Relaxed surfaces of BaTcO3 (P63/mmc)

Miller indices refer to the conventional cell with roughly a = 5.8 Å, c = 14.0 Å. A slab's termination, or an adsorbate's site, needn't be the most stable one. Unless it was free, the lattice is the bulk crystal's, which may come from another functional.

A (10-10) slab (24 Ba, 72 O and 24 Tc atoms), relaxed in r2SCAN with the first 46 atoms held:
120
Lattice="5.7739 0 0 0 14.0965 0 0 0 35.8014" pbc="T T F"
O 2.887 1.136 14.554
Ba 0 1.299 14.567
Ba 0 5.75 14.567
O 2.887 5.912 14.554
Tc 0 9.278 14.567
Tc 0 11.866 14.567
O 1.349 10.572 15.346
O 4.425 10.572 15.346
O 1.538 3.524 15.455
O 4.236 3.524 15.455
Tc 2.887 2.23 16.234
Tc 2.887 4.818 16.234
O 0 8.185 16.247
Ba 2.887 8.347 16.234
Ba 2.887 12.798 16.234
O 0 12.96 16.247
O 1.432 1.136 17.074
O 4.342 1.136 17.074
O 1.432 5.912 17.074
O 4.342 5.912 17.074
O 2.887 3.524 17.791
Tc 0 0 17.901
Ba 0 3.524 17.901
Tc 0 7.048 17.901
Ba 0 10.572 17.901
O 2.887 10.572 18.01
O 1.432 8.185 18.728
O 4.342 8.185 18.728
O 1.432 12.96 18.728
O 4.342 12.96 18.728
O 0 1.136 19.555
Ba 2.887 1.299 19.567
Ba 2.887 5.75 19.567
O 0 5.912 19.555
Tc 2.887 9.278 19.567
Tc 2.887 11.866 19.567
O 1.538 10.572 20.346
O 4.236 10.572 20.346
O 1.349 3.524 20.456
O 4.425 3.524 20.456
Tc 0 2.23 21.234
Tc 0 4.818 21.234
O 2.887 8.185 21.247
Ba 0 8.347 21.234
Ba 0 12.798 21.234
O 2.887 12.96 21.247
O 2.887 10.575 7.959
Ba 0 10.823 7.981
Tc 0 7.156 8.397
O 1.54 8.109 8.427
O 4.234 8.109 8.427
O 1.476 12.818 8.862
O 4.298 12.818 8.862
O 0 5.631 9.396
Tc 2.887 9.222 9.417
Tc 2.887 11.878 9.482
Ba 2.887 1.177 9.647
O 0 1.128 9.741
Ba 2.887 5.566 9.725
O 1.553 10.443 10.268
O 4.221 10.443 10.268
O 1.427 3.482 10.517
O 4.347 3.482 10.517
O 2.887 8.069 11.109
Tc 0 2.224 11.222
Ba 0 12.906 11.199
Tc 0 4.699 11.256
O 2.887 12.936 11.251
Ba 0 8.411 11.371
O 1.456 5.894 12.014
O 4.318 5.894 12.014
O 1.466 1.135 12.102
O 4.308 1.135 12.102
Ba 2.887 3.483 12.944
O 0 3.596 12.879
Tc 2.887 7.026 12.859
Ba 2.887 10.59 12.857
Tc 2.887 14.081 12.918
O 0 10.574 13.006
O 1.461 8.184 13.695
O 4.313 8.184 13.695
O 1.455 12.946 13.738
O 4.319 12.946 13.738
O 1.461 1.136 22.106
O 4.313 1.136 22.106
O 1.455 5.897 22.063
O 4.319 5.897 22.063
O 0 3.526 22.795
Ba 2.887 3.541 22.945
Tc 2.887 7.032 22.884
Ba 2.887 10.531 22.858
O 0 10.645 22.922
Tc 2.887 14.075 22.942
O 1.466 8.183 23.699
O 4.308 8.183 23.699
O 1.456 12.942 23.788
O 4.318 12.942 23.788
Ba 0 1.363 24.43
Tc 0 11.748 24.545
Ba 0 5.858 24.602
O 2.887 5.888 24.551
Tc 0 9.273 24.579
O 2.887 1.021 24.692
O 1.427 10.53 25.285
O 4.347 10.53 25.285
O 1.553 3.395 25.533
O 4.221 3.395 25.533
O 0 8.176 26.06
Ba 2.887 12.614 26.076
Ba 2.887 8.225 26.154
Tc 2.887 4.83 26.319
Tc 2.887 2.174 26.384
O 0 12.68 26.406
O 1.476 5.77 26.939
O 4.298 5.77 26.939
Tc 0 0.108 27.405
O 1.54 1.061 27.374
O 4.234 1.061 27.374
O 2.887 3.527 27.843
Ba 0 3.775 27.82

A (21-30) slab (54 Ba, 162 O and 54 Tc atoms), relaxed in r2SCAN with the first 94 atoms held:
270
Lattice="14.0965 0 0 0 15.2763 0 0 0 34.5339" pbc="T T F"
O 3.524 9.311 14.328
O 10.572 1.744 14.411
O 3.524 1.529 14.453
O 10.572 9.239 14.536
Tc 2.23 0 14.747
Tc 4.818 0 14.747
Ba 8.347 0 14.747
Ba 12.798 0 14.747
O 8.185 7.63 14.737
O 12.96 7.63 14.737
O 1.136 6.006 15.05
O 5.912 6.006 15.05
O 1.136 13.627 15.064
O 5.912 13.627 15.064
O 10.572 4.293 15.294
Tc 0 12.003 15.377
Ba 3.524 12.003 15.377
Tc 7.048 12.003 15.377
Ba 10.572 12.003 15.377
O 3.524 4.436 15.46
O 8.185 2.724 15.704
O 12.96 2.724 15.704
O 8.185 10.379 15.69
O 12.96 10.379 15.69
O 1.136 1.1 16.017
O 5.912 1.1 16.017
Ba 1.299 8.729 16.007
Ba 5.75 8.729 16.007
Tc 9.278 8.729 16.007
Tc 11.866 8.729 16.007
O 3.524 14.767 16.218
O 3.524 6.985 16.343
O 10.572 7.2 16.301
O 10.572 14.695 16.426
Tc 2.23 5.456 16.637
Tc 4.818 5.456 16.637
Ba 8.347 5.456 16.637
Ba 12.798 5.456 16.637
O 8.185 13.085 16.627
O 12.96 13.085 16.627
O 1.136 11.461 16.94
O 5.912 11.461 16.94
O 1.136 3.806 16.954
O 5.912 3.806 16.954
O 10.572 9.749 17.184
Tc 0 2.182 17.267
Ba 3.524 2.182 17.267
Tc 7.048 2.182 17.267
Ba 10.572 2.182 17.267
O 3.524 9.892 17.35
O 8.185 0.558 17.579
O 12.96 0.558 17.579
O 8.185 8.179 17.594
O 12.96 8.179 17.594
O 1.136 6.555 17.907
O 5.912 6.555 17.907
Ba 1.299 14.185 17.897
Ba 5.75 14.185 17.897
Tc 9.278 14.185 17.897
Tc 11.866 14.185 17.897
O 3.524 4.946 18.108
O 3.524 12.441 18.233
O 10.572 12.656 18.191
O 10.572 4.874 18.315
O 8.185 3.265 18.517
O 12.96 3.265 18.517
Tc 2.23 10.912 18.527
Tc 4.818 10.912 18.527
Ba 8.347 10.912 18.527
Ba 12.798 10.912 18.527
O 1.136 1.641 18.83
O 5.912 1.641 18.83
O 1.136 9.262 18.844
O 5.912 9.262 18.844
O 10.572 15.205 19.074
O 3.524 0.072 19.24
Tc 0 7.638 19.157
Ba 3.524 7.638 19.157
Tc 7.048 7.638 19.157
Ba 10.572 7.638 19.157
O 8.185 6.014 19.469
O 12.96 6.014 19.469
O 8.185 13.635 19.484
O 12.96 13.635 19.484
Ba 1.299 4.365 19.787
Ba 5.75 4.365 19.787
Tc 9.278 4.365 19.787
Tc 11.866 4.365 19.787
O 1.136 12.011 19.797
O 5.912 12.011 19.797
O 3.524 10.402 19.998
O 3.524 2.62 20.123
O 10.572 2.836 20.081
O 10.572 10.33 20.205
O 3.524 13.095 8.056
O 3.524 0.399 8.787
Ba 1.236 2.301 8.764
Ba 5.813 2.301 8.764
O 1.308 9.802 8.765
O 5.74 9.802 8.765
O 10.572 8.498 9.018
Tc 2.266 14.105 9.219
Tc 4.783 14.105 9.219
Ba 3.524 10.928 9.502
O 1.157 12.521 9.492
O 5.891 12.521 9.492
O 0.975 4.833 9.563
O 6.073 4.833 9.563
O 3.524 3.325 9.767
Tc 0.189 10.835 9.825
Tc 6.859 10.835 9.826
Ba 10.572 11.107 9.791
O 8.081 9.251 10
O 13.064 9.252 10.001
O 8.15 1.842 10.13
O 12.994 1.842 10.13
O 1.127 0.064 10.278
O 5.921 0.064 10.278
Ba 1.344 7.547 10.315
Ba 5.704 7.547 10.315
Tc 9.327 7.843 10.407
Tc 11.818 7.843 10.407
O 10.572 6.237 10.566
O 3.524 13.731 10.637
O 3.524 5.979 10.665
O 10.572 13.618 10.714
O 8.252 11.931 10.923
O 12.893 11.931 10.923
Ba 8.268 4.335 11.043
Ba 12.877 4.335 11.043
Tc 2.263 4.401 10.968
Tc 4.785 4.401 10.968
O 1.212 2.699 11.339
O 5.837 2.699 11.339
Ba 10.572 0.96 11.387
O 1.021 10.452 11.468
O 6.027 10.453 11.468
Tc 7.096 1.088 11.567
Tc 14.049 1.088 11.567
O 10.572 8.664 11.645
O 3.524 8.856 11.577
Ba 3.524 1.139 11.684
O 8.12 7.095 11.827
O 13.025 7.095 11.827
O 8.192 14.764 11.918
O 12.952 14.764 11.918
Tc 9.264 13.118 12.145
Tc 11.88 13.119 12.145
O 1.162 5.472 12.271
O 5.887 5.472 12.271
Ba 1.202 13.143 12.279
Ba 5.846 13.143 12.279
O 10.572 11.57 12.44
O 3.524 3.884 12.498
O 10.572 3.742 12.591
O 3.524 11.362 12.558
O 8.159 2.18 12.88
O 12.986 2.18 12.881
Tc 2.26 9.825 12.869
Tc 4.788 9.825 12.869
Ba 8.312 9.89 12.936
Ba 12.833 9.89 12.936
O 1.142 0.509 13.174
O 5.907 0.509 13.174
O 1.168 8.164 13.158
O 5.881 8.164 13.158
O 10.572 14.138 13.346
Ba 3.524 6.513 13.504
Ba 10.572 6.502 13.521
Tc 0.017 6.552 13.481
Tc 7.032 6.552 13.481
O 3.524 14.25 13.572
O 8.201 4.94 13.767
O 12.943 4.94 13.767
O 8.174 12.53 13.796
O 12.971 12.53 13.796
Ba 1.309 3.252 14.11
Ba 5.739 3.252 14.11
Tc 9.286 3.257 14.108
Tc 11.859 3.257 14.108
O 1.169 10.892 14.169
O 5.879 10.892 14.169
Tc 2.238 1.107 20.426
Tc 4.811 1.107 20.426
Ba 8.357 1.112 20.424
Ba 12.788 1.112 20.424
O 8.218 8.749 20.365
O 12.927 8.749 20.365
O 1.126 7.111 20.738
O 5.923 7.111 20.738
O 1.153 14.701 20.767
O 5.895 14.701 20.767
O 10.572 5.391 20.962
Ba 3.524 13.139 21.012
Ba 10.572 13.128 21.03
Tc 7.065 13.089 21.053
Tc 14.08 13.089 21.053
O 3.524 5.503 21.188
O 8.19 3.856 21.36
O 12.955 3.856 21.36
O 8.216 11.477 21.376
O 12.929 11.477 21.376
Ba 1.263 9.751 21.598
Ba 5.785 9.751 21.598
O 1.11 2.185 21.653
O 5.938 2.185 21.654
Tc 9.308 9.816 21.665
Tc 11.837 9.816 21.665
O 3.524 0.623 21.943
O 10.572 0.48 22.036
O 10.572 8.279 21.976
O 3.524 8.071 22.094
Ba 8.251 6.498 22.255
Ba 12.894 6.498 22.255
O 8.21 14.169 22.262
O 12.935 14.169 22.263
Tc 2.216 6.522 22.388
Tc 4.832 6.523 22.389
O 1.144 4.877 22.616
O 5.904 4.877 22.616
O 1.071 12.546 22.706
O 5.977 12.546 22.707
Ba 10.572 3.225 22.85
O 3.524 10.977 22.889
Tc 0.047 3.277 22.967
Tc 7.001 3.277 22.967
O 10.572 10.785 22.957
Ba 3.524 3.405 23.147
O 8.069 9.188 23.066
O 13.075 9.189 23.066
O 8.26 1.665 23.195
O 12.885 1.665 23.195
Ba 1.219 0.03 23.491
Ba 5.829 0.03 23.491
O 1.204 7.71 23.611
O 5.844 7.71 23.611
Tc 9.311 15.24 23.566
Tc 11.834 15.24 23.566
O 3.524 6.023 23.82
O 10.572 5.91 23.897
O 10.572 13.662 23.869
O 3.524 13.404 23.968
Tc 2.279 11.798 24.127
Tc 4.769 11.798 24.127
Ba 8.393 12.094 24.219
Ba 12.752 12.094 24.219
O 8.175 4.301 24.256
O 12.97 4.301 24.256
O 1.102 2.523 24.404
O 5.946 2.523 24.404
O 1.033 10.389 24.533
O 6.015 10.39 24.533
Ba 3.524 8.534 24.743
Tc 7.238 8.806 24.708
Tc 13.907 8.806 24.708
O 10.572 1.04 24.767
O 8.206 7.12 25.041
O 12.939 7.12 25.042
Ba 10.572 8.713 25.032
O 8.024 14.808 24.971
O 13.121 14.808 24.971
Tc 9.314 5.536 25.315
Tc 11.831 5.536 25.315
O 3.524 11.143 25.516
O 10.572 3.966 25.747
Ba 8.284 2.064 25.77
Ba 12.861 2.064 25.77
O 8.357 9.839 25.769
O 12.788 9.839 25.769
O 10.572 6.546 26.478

A (11-22) slab (36 Ba, 108 O and 36 Tc atoms), relaxed in r2SCAN with the first 68 atoms held:
180
Lattice="10.0007 0 0 0 15.2332 0 0 0 31.8292" pbc="T T F"
O 0.827 3.825 12.823
O 4.173 11.442 12.823
Ba 0 1.073 13.243
O 5.11 1.073 13.243
Ba 5 8.689 13.243
O 9.891 8.689 13.243
Tc 6.667 2.27 13.734
O 4.173 5.937 13.663
O 9.174 5.928 13.684
Tc 8.334 9.887 13.734
O 5.827 13.545 13.684
O 0.827 13.553 13.663
Ba 3.334 3.132 14.087
O 8.347 3.282 14.148
Ba 1.667 10.749 14.087
O 6.654 10.899 14.148
O 7.446 0.561 14.491
O 7.555 8.178 14.491
Tc 0 4.334 14.579
Tc 5 11.95 14.579
O 2.445 0.49 14.667
O 2.555 8.106 14.667
O 1.654 5.385 15.01
O 3.347 13.002 15.01
Ba 6.667 5.536 15.071
Ba 8.334 13.152 15.071
Tc 3.334 6.397 15.424
Tc 1.667 14.014 15.424
O 0.827 2.739 15.473
O 5.827 2.731 15.494
O 9.174 10.347 15.494
O 4.173 10.356 15.473
Ba 0 7.595 15.915
O 4.891 7.595 15.915
O 0.11 15.212 15.915
Ba 5 15.212 15.915
O 9.174 4.843 16.335
O 5.827 12.459 16.335
Tc 1.667 1.176 16.405
O 4.173 4.834 16.356
Tc 3.334 8.792 16.405
O 0.827 12.451 16.356
Ba 8.334 2.038 16.758
O 3.347 2.188 16.82
Ba 6.667 9.654 16.758
O 1.654 9.804 16.82
O 2.555 7.084 17.163
O 2.445 14.7 17.163
Tc 5 3.24 17.25
O 7.555 7.012 17.338
Tc 0 10.856 17.25
O 7.446 14.628 17.338
O 6.654 4.291 17.681
Ba 1.667 4.441 17.743
O 8.347 11.908 17.681
Ba 3.334 12.058 17.743
O 5.827 1.645 18.145
Tc 8.334 5.303 18.096
O 9.174 9.262 18.145
Tc 6.667 12.92 18.096
O 0.827 1.637 18.166
O 4.173 9.253 18.166
Ba 5 6.501 18.586
O 9.891 6.501 18.586
Ba 0 14.117 18.586
O 5.11 14.117 18.586
O 4.173 3.748 19.007
O 0.827 11.365 19.007
O 5.756 4.719 7.152
O 0.946 5.633 7.701
Ba 0.202 3.138 7.949
O 0.719 0.46 8.447
Tc 6.825 4.594 8.5
O 4.282 7.947 8.524
O 5.859 0.467 8.626
Ba 3.394 5.602 8.57
O 8.308 5.731 8.612
O 8.119 10.128 8.647
Tc 8.065 11.911 8.8
O 6.665 13.115 8.782
O 7.695 3.021 8.917
Ba 1.765 13.042 8.857
Tc 0.147 6.359 9.226
O 2.437 2.744 9.289
O 2.439 10.304 9.352
Tc 5.082 14.204 9.359
Ba 6.63 8.076 9.61
O 3.332 15.131 9.639
Ba 8.303 0.256 9.666
O 1.669 7.496 9.666
Tc 1.685 0.967 10.019
Tc 3.341 8.616 10.023
O 9.342 12.522 10.012
O 5.819 4.828 10.082
O 4.098 12.538 10.134
O 0.665 4.901 10.303
Ba 4.941 2.138 10.502
O 0.133 2.178 10.565
Ba 0.113 9.718 10.642
O 4.896 9.776 10.622
O 9.147 7.105 10.945
Tc 3.317 10.957 11.014
O 0.866 14.649 11.036
Tc 1.706 3.35 11.074
O 4.187 7.036 11.061
O 5.762 14.512 11.113
O 3.35 4.418 11.442
Ba 8.354 4.248 11.537
Ba 6.518 11.85 11.543
O 1.641 12.011 11.468
O 2.53 1.709 11.817
O 2.515 9.293 11.85
Tc 4.987 5.452 11.917
Tc 0.022 13.059 11.918
O 7.426 1.591 11.959
O 7.555 9.224 11.972
O 6.667 6.468 12.298
O 8.345 14.109 12.282
Ba 1.691 6.665 12.401
Ba 3.313 14.233 12.41
Tc 8.329 7.502 12.709
O 5.83 3.831 12.809
O 9.167 11.456 12.778
Tc 6.676 15.114 12.769
O 9.171 3.743 19.02
Tc 6.672 0.072 19.12
Tc 8.325 7.692 19.06
O 5.834 11.351 19.051
Ba 3.309 0.908 19.429
Ba 1.687 8.574 19.419
O 8.334 1.106 19.531
O 6.656 8.697 19.547
Tc 0.014 2.122 19.912
O 7.575 5.982 19.87
Tc 4.978 9.747 19.911
O 7.446 13.582 19.857
O 2.47 5.864 20.012
O 2.485 13.514 19.979
Ba 6.647 3.326 20.292
Ba 8.483 10.956 20.286
O 1.65 3.156 20.387
O 3.359 10.796 20.362
O 9.239 8.295 20.717
O 0.814 0.538 20.768
Tc 3.294 4.223 20.756
O 4.134 8.157 20.793
Tc 1.683 11.85 20.815
O 5.854 0.468 20.884
O 0.104 13.031 21.208
Ba 4.888 13.089 21.188
Ba 0.059 5.435 21.327
O 4.868 5.396 21.264
O 4.335 2.672 21.526
O 9.182 2.745 21.747
O 0.902 10.269 21.695
Tc 3.315 6.606 21.81
O 5.659 10.284 21.817
Tc 1.659 14.19 21.806
O 3.331 0.077 22.164
Ba 6.698 7.317 22.163
O 1.668 7.675 22.191
Ba 8.371 14.731 22.219
O 2.563 4.83 22.54
Tc 9.919 8.603 22.47
O 2.561 12.503 22.477
Tc 4.853 1.214 22.603
O 7.306 4.553 22.912
O 8.336 9.692 23.048
Ba 3.236 9.765 22.972
Tc 6.936 10.896 23.029
O 6.693 1.842 23.217
O 9.142 7.106 23.203
O 6.882 12.678 23.182
Ba 1.606 1.972 23.259
Tc 8.177 2.98 23.329
O 0.718 14.86 23.305
O 4.281 7.114 23.382
Ba 4.798 4.436 23.881
O 4.055 1.94 24.128
O 9.245 2.855 24.678

A (11-23) slab (48 Ba, 144 O and 48 Tc atoms, net moment 4 μB), relaxed in r2SCAN with the first 89 atoms held:
240
Lattice="10.0007 0 0 5.0004 16.5445 0 0 0 36.7482" pbc="T T F"
Tc 6.667 16.116 14.747
Ba 8.334 0.365 15.234
O 7.446 14.307 15.219
O 3.347 0.503 15.319
O 4.173 3.19 15.289
O 9.174 3.201 15.27
O 4.891 5.985 15.299
Ba 10.001 5.985 15.299
O 4.173 8.781 15.31
O 9.174 8.77 15.329
O 13.347 11.468 15.279
Ba 8.334 11.606 15.364
O 12.446 14.208 15.38
Tc 5 1.471 15.914
Tc 11.667 12.399 15.852
Tc 3.334 7.088 15.977
O 2.555 5.279 16.448
O 6.654 2.44 16.509
Ba 6.667 7.882 16.464
O 11.655 8.02 16.549
O 5.827 10.718 16.5
O 10.828 10.706 16.519
Ba 5 13.502 16.529
O 10.11 13.502 16.529
O 10.828 16.298 16.54
Ba 1.667 2.578 16.594
O 7.555 5.18 16.61
O 5.827 16.286 16.559
Tc 8.334 3.372 17.082
Tc 10.001 8.988 17.144
Tc 11.667 14.605 17.207
O 4.173 1.69 17.73
O 9.174 1.678 17.749
O 8.347 9.956 17.739
O 12.446 12.796 17.678
Ba 8.334 15.398 17.694
Ba 5 4.474 17.759
O 9.891 4.474 17.759
O 4.173 7.258 17.789
O 9.174 7.27 17.77
Ba 3.334 10.095 17.824
O 7.446 12.697 17.84
O 13.347 15.536 17.779
Tc 6.667 10.888 18.312
Tc 8.334 5.577 18.437
Tc 5 16.505 18.374
O 7.555 3.768 18.908
Ba 11.667 6.37 18.924
O 1.654 0.929 18.969
O 6.654 6.509 19.009
O 5.827 9.195 18.979
O 10.828 9.207 18.959
O 5.11 11.991 18.989
Ba 10.001 11.991 18.989
O 5.827 14.787 18.999
O 10.828 14.775 19.019
Ba 6.667 1.067 19.054
O 2.555 3.669 19.07
Tc 3.334 1.86 19.541
Tc 5 7.477 19.604
Tc 6.667 13.093 19.666
O 7.446 11.285 20.138
O 4.173 0.167 20.208
O 9.174 0.179 20.189
O 4.891 2.963 20.219
Ba 10.001 2.963 20.219
O 9.174 5.747 20.249
O 4.173 5.759 20.229
O 3.347 8.445 20.199
Ba 13.334 13.887 20.154
O 8.347 14.025 20.239
Ba 8.334 8.583 20.284
O 12.446 11.185 20.3
Tc 11.667 9.377 20.771
Tc 10.001 14.993 20.834
Tc 3.334 4.065 20.896
O 2.555 2.257 21.368
Ba 6.667 4.859 21.384
O 5.827 7.695 21.419
O 10.828 7.684 21.438
Ba 5 10.48 21.449
O 10.11 10.48 21.449
O 11.655 15.962 21.429
O 7.555 2.158 21.53
O 1.654 4.997 21.469
O 5.827 13.264 21.478
O 10.828 13.275 21.459
Ba 6.667 16.1 21.514
Tc 8.334 0.349 22.001
O 5.342 16.476 6.604
Tc 0.975 0.273 8.123
O 2.343 1.608 8.118
O 2.497 7.373 8.323
Ba 5.005 1.506 9.173
O 10.105 1.568 9.239
Ba 11.505 12.462 9.24
O 5.813 15.293 9.243
O 10.497 15.297 9.211
O 5.972 4.222 9.311
O 12.342 9.906 9.282
Ba 6.488 6.828 9.361
Tc 3.317 7.995 9.676
Tc 1.827 2.361 9.933
Tc 4.824 13.675 9.97
O 13.086 14.496 9.986
O 4.902 9.084 10.113
O 3.365 3.48 10.328
O 7.323 0.783 10.392
Ba 8.276 3.448 10.387
O 9.048 6.181 10.353
O 9.23 11.652 10.413
O 4.093 11.92 10.404
O 4.226 6.301 10.468
Ba 10.07 9.007 10.464
Ba 8.328 14.718 10.524
O 2.471 0.774 10.608
Tc 11.576 15.479 10.785
Tc 4.987 4.466 10.967
Tc 3.331 10.147 10.955
O 2.528 8.293 11.445
O 6.016 13.611 11.523
O 5.084 0.013 11.645
Ba 9.934 0.055 11.642
O 10.846 2.922 11.575
O 7.554 8.239 11.618
Ba 6.664 10.901 11.567
O 10.809 13.732 11.553
O 5.795 2.774 11.667
O 6.618 5.478 11.66
Ba 1.72 5.618 11.703
O 11.688 11.057 11.688
Tc 8.34 6.425 12.142
Tc 9.984 11.992 12.204
Tc 6.665 1.071 12.274
O 12.507 15.83 12.676
O 8.365 2.044 12.805
O 4.103 4.699 12.824
O 9.165 4.731 12.841
O 9.921 7.518 12.79
O 4.233 10.227 12.832
O 9.192 10.27 12.847
O 8.356 12.956 12.831
Ba 3.379 1.906 12.876
Ba 5 7.488 12.876
O 7.459 15.69 12.939
Ba 13.259 13.116 12.963
Tc 9.998 3.018 13.449
Tc 6.688 13.886 13.399
Tc 8.337 8.583 13.507
O 0.828 1.273 14.043
O 7.545 6.822 14.033
Ba 11.685 9.423 14.011
O 5.823 12.205 14.037
O 5.119 15.006 14.036
O 5.858 1.229 14.121
O 1.637 3.975 14.063
Ba 6.658 4.111 14.133
O 2.553 6.703 14.141
O 6.672 9.541 14.072
O 10.836 12.248 14.062
Ba 10.026 15.01 14.058
Tc 3.33 4.891 14.625
Tc 5.002 10.491 14.667
Tc 9.995 5.968 22.072
Tc 11.662 11.574 22.127
O 12.446 9.762 22.599
Ba 8.346 12.386 22.634
O 9.163 15.235 22.63
Ba 4.982 1.439 22.687
O 9.884 1.467 22.714
O 4.148 4.232 22.687
O 9.157 4.259 22.681
O 8.338 6.939 22.685
Ba 3.306 7.049 22.712
O 13.35 12.513 22.701
O 14.19 15.208 22.655
O 7.438 9.684 22.778
Tc 6.65 7.876 23.241
Tc 8.31 2.578 23.344
Tc 5 13.49 23.299
O 7.572 0.757 23.842
Ba 1.736 3.326 23.778
O 6.623 3.507 23.891
O 5.8 6.195 23.884
O 10.779 6.166 23.917
O 5.077 8.962 23.915
Ba 9.989 8.977 23.934
O 10.863 11.711 23.934
O 6.664 14.44 23.915
O 5.823 11.764 23.96
Ba 11.67 14.572 23.972
O 2.519 0.62 24.053
Tc 5.003 4.467 24.531
Tc 8.367 15.389 24.474
Tc 6.654 10.057 24.593
Ba 13.281 10.969 25.027
O 3.305 5.405 25.11
O 7.405 8.23 25.123
O 9.209 13.657 25.054
O 4.169 13.789 25.09
Ba 5.097 16.397 25.104
O 9.952 16.444 25.12
O 4.189 2.732 25.158
O 8.975 2.929 25.198
Ba 8.314 5.583 25.181
O 12.413 8.141 25.208
O 8.338 10.954 25.202
Tc 11.622 6.308 25.765
Tc 10.016 11.997 25.812
Tc 3.436 0.972 25.944
Ba 6.645 1.84 26.233
Ba 4.916 7.439 26.239
O 5.769 4.777 26.324
O 11.636 13.009 26.316
O 10.886 4.589 26.379
O 5.79 10.146 26.426
Ba 6.68 13.149 26.411
O 7.693 15.682 26.353
O 10.108 7.479 26.462
O 10.839 10.227 26.474
O 12.462 15.776 26.574
O 1.914 1.999 26.668
Tc 10.156 2.78 26.74
Tc 11.767 8.537 26.991
Tc 13.299 13.9 27.003
O 9.261 1.186 27.412
O 4.236 12.185 27.406
O 4.468 1.258 27.522
Ba 3.493 3.955 27.495
O 2.563 6.73 27.475
O 9.043 12.298 27.463
Ba 8.374 9.763 27.573
O 4.921 14.92 27.69
Ba 10.068 14.88 27.699
O 3.334 9.393 27.802
Tc 4.8 10.534 28.101
Tc 13.483 16.1 28.185
O 12.535 14.364 28.703
O 6.112 10.188 29.205
O 7.855 0.234 29.618
